Relaxed surfaces of Ti5FeSb2 (I4/mcm)

Miller indices refer to the conventional cell with roughly a = 10.5 Å, c = 5.1 Å. A slab's termination, or an adsorbate's site, needn't be the most stable one. Unless it was free, the lattice is the bulk crystal's, which may come from another functional.

A (100) slab (4 Fe, 8 Sb and 20 Ti atoms, net moment 2.7 μB), relaxed in r2SCAN:
32
Lattice="5.1042 0 0 0 10.4378 0 0 0 24.2273" pbc="T T F"
Ti 0 0.743 7.712
Sb 0 3.441 7.701
Sb 2.552 6.997 7.701
Ti 2.552 9.694 7.712
Ti 2.552 2.129 8.756
Ti 0 8.309 8.756
Ti 1.276 5.219 9.401
Ti 3.828 5.219 9.401
Fe 1.276 0 9.457
Fe 3.828 0 9.457
Ti 0 2.132 10.338
Ti 2.552 8.306 10.338
Sb 2.552 3.548 11.161
Sb 0 6.889 11.161
Ti 2.552 0.759 11.664
Ti 0 9.678 11.664
Ti 0 4.459 12.563
Ti 2.552 5.978 12.563
Sb 0 1.67 13.067
Sb 2.552 8.767 13.067
Ti 2.552 3.087 13.889
Ti 0 7.351 13.889
Ti 1.276 0 14.826
Ti 3.828 0 14.826
Fe 1.276 5.219 14.771
Fe 3.828 5.219 14.771
Ti 0 3.09 15.471
Ti 2.552 7.348 15.471
Sb 2.552 1.778 16.526
Ti 2.552 4.476 16.515
Ti 0 5.962 16.515
Sb 0 8.66 16.526

A (110) slab (4 Fe, 8 Sb and 20 Ti atoms, net moment 1.4 μB), relaxed in r2SCAN with the first 13 atoms held:
32
Lattice="5.1042 0 0 2.5521 7.3807 0 0 0 27.8297" pbc="T T F"
Fe 1.276 0 11.04
Fe 3.828 0 11.04
Ti 2.552 2.059 12.028
Ti 2.552 5.322 12.028
Sb 5.104 3.69 12.316
Ti 5.104 0.988 13.099
Ti 5.104 6.393 13.099
Sb 2.552 1.276 14.731
Ti 1.276 3.69 14.731
Ti 3.828 3.69 14.731
Sb 2.552 6.105 14.731
Ti 5.104 0.988 16.362
Ti 5.104 6.393 16.362
Sb 5.104 1.261 7.293
Sb 5.104 6.12 7.293
Ti 3.881 3.69 7.516
Ti 6.327 3.69 7.516
Ti 2.552 0.98 8.95
Ti 2.552 6.401 8.95
Sb 2.552 3.69 9.828
Ti 5.104 2.076 10.031
Ti 5.104 5.305 10.031
Sb 5.104 3.69 17.104
Ti 2.552 2.092 17.45
Ti 2.552 5.289 17.45
Fe 1.276 0 18.553
Fe 3.828 0 18.553
Ti 5.104 2.005 19.251
Ti 5.104 5.376 19.251
Sb 2.552 3.69 20.016
Ti 2.552 0.869 20.237
Ti 2.552 6.511 20.237

A (310) slab (8 Fe, 16 Sb and 40 Ti atoms, net moment 0.2 μB), relaxed in r2SCAN with the first 31 atoms held:
64
Lattice="5.1042 0 0 2.5521 16.5037 0 0 0 29.6156" pbc="T T F"
Ti 2.552 8.001 11.577
Ti 1.276 1.65 11.731
Ti 3.828 1.65 11.731
Ti 5.104 11.803 11.884
Ti 2.552 4.797 11.981
Ti 2.552 13.24 12.363
Sb 2.552 15.994 12.811
Sb 2.552 10.473 12.872
Ti 5.104 8.885 13.344
Ti 5.104 4.318 13.418
Fe 1.276 6.601 13.381
Fe 3.828 6.601 13.381
Sb 2.552 2.73 13.89
Sb 5.104 13.712 13.951
Ti 5.104 16.467 14.399
Ti 2.552 8.406 14.781
Ti 5.104 1.4 14.878
Ti 3.828 11.553 15.031
Ti 6.38 11.553 15.031
Ti 2.552 5.202 15.185
Ti 2.552 14.7 15.282
Ti 5.104 6.639 15.664
Sb 5.104 9.393 16.111
Sb 5.104 3.871 16.172
Ti 2.552 2.283 16.645
Fe 1.276 0 16.682
Fe 3.828 0 16.682
Ti 5.104 14.221 16.719
Sb 2.552 12.632 17.191
Sb 2.552 7.111 17.252
Ti 2.552 9.865 17.699
Sb 2.552 10.477 7.176
Ti 2.552 13.018 8.144
Ti 1.353 8.407 8.56
Ti 3.752 8.407 8.56
Ti 5.104 14.464 8.602
Ti 5.104 11.368 8.712
Sb 2.552 0.544 9.498
Sb 2.552 6.103 9.453
Fe 3.826 13.23 10.032
Fe 6.382 13.23 10.032
Ti 2.552 10.83 10.11
Ti 2.552 15.444 10.054
Sb 5.104 3.817 10.649
Sb 5.104 9.341 10.658
Ti 5.104 6.542 11.059
Ti 5.104 14.958 11.512
Ti 5.104 1.793 18.074
Ti 5.104 11.383 18.168
Ti 1.275 4.924 18.384
Ti 3.83 4.924 18.384
Ti 2.552 15.124 18.351
Ti 5.104 8.15 18.562
Ti 2.552 0.1 18.693
Sb 2.552 2.695 19.498
Sb 5.104 13.984 19.729
Ti 2.552 12.217 19.875
Ti 2.552 7.65 20.02
Fe 3.821 9.759 20.005
Fe 6.387 9.759 20.005
Sb 5.104 6.042 20.607
Ti 5.104 11.519 21.027
Ti 5.104 8.611 21.469
Ti 2.552 10.226 21.823

A (110) slab (8 Fe, 16 Sb and 40 Ti atoms, net moment 5.6 μB), relaxed in r2SCAN:
64
Lattice="5.1042 0 0 0 14.7613 0 0 0 29.4613" pbc="T T F"
Sb 2.552 8.567 7.276
Sb 2.552 13.575 7.276
Ti 1.362 11.071 7.557
Ti 3.742 11.071 7.557
Ti 0 8.408 8.963
Ti 0 13.734 8.963
Ti 2.552 0.848 9.139
Ti 2.552 6.533 9.139
Sb 2.552 3.69 9.401
Sb 0 11.071 9.867
Ti 0 2.023 10.128
Ti 0 5.358 10.128
Ti 2.552 9.504 10.059
Ti 2.552 12.638 10.059
Fe 1.258 0.009 10.945
Fe 3.846 0.009 10.945
Fe 1.258 7.371 10.945
Fe 3.846 7.371 10.945
Ti 2.552 2.091 11.973
Ti 2.552 5.289 11.973
Ti 0 9.386 12.079
Ti 0 12.756 12.079
Sb 0 3.69 12.329
Sb 2.552 11.071 12.348
Ti 0 0.961 13.066
Ti 0 6.419 13.066
Ti 2.552 8.372 13.078
Ti 2.552 13.77 13.078
Sb 2.552 1.27 14.69
Ti 1.281 3.69 14.722
Ti 3.823 3.69 14.722
Sb 2.552 6.11 14.69
Ti 1.271 11.071 14.739
Ti 3.833 11.071 14.739
Sb 0 8.651 14.772
Sb 0 13.491 14.772
Ti 0 0.991 16.383
Ti 0 6.39 16.383
Ti 2.552 8.342 16.395
Ti 2.552 13.8 16.395
Sb 0 3.69 17.113
Sb 2.552 11.071 17.132
Ti 2.552 2.006 17.383
Ti 2.552 5.375 17.383
Ti 0 9.472 17.488
Ti 0 12.67 17.488
Fe 1.294 7.39 18.516
Fe 3.81 7.39 18.516
Fe 1.294 14.752 18.516
Fe 3.81 14.752 18.516
Ti 2.552 9.403 19.333
Ti 2.552 12.739 19.333
Ti 0 2.123 19.403
Ti 0 5.257 19.403
Sb 2.552 3.69 19.594
Sb 0 11.071 20.06
Ti 0 8.228 20.323
Ti 0 13.914 20.323
Ti 2.552 1.027 20.498
Ti 2.552 6.354 20.498
Ti 1.19 3.69 21.904
Ti 3.914 3.69 21.904
Sb 0 1.186 22.185
Sb 0 6.195 22.185
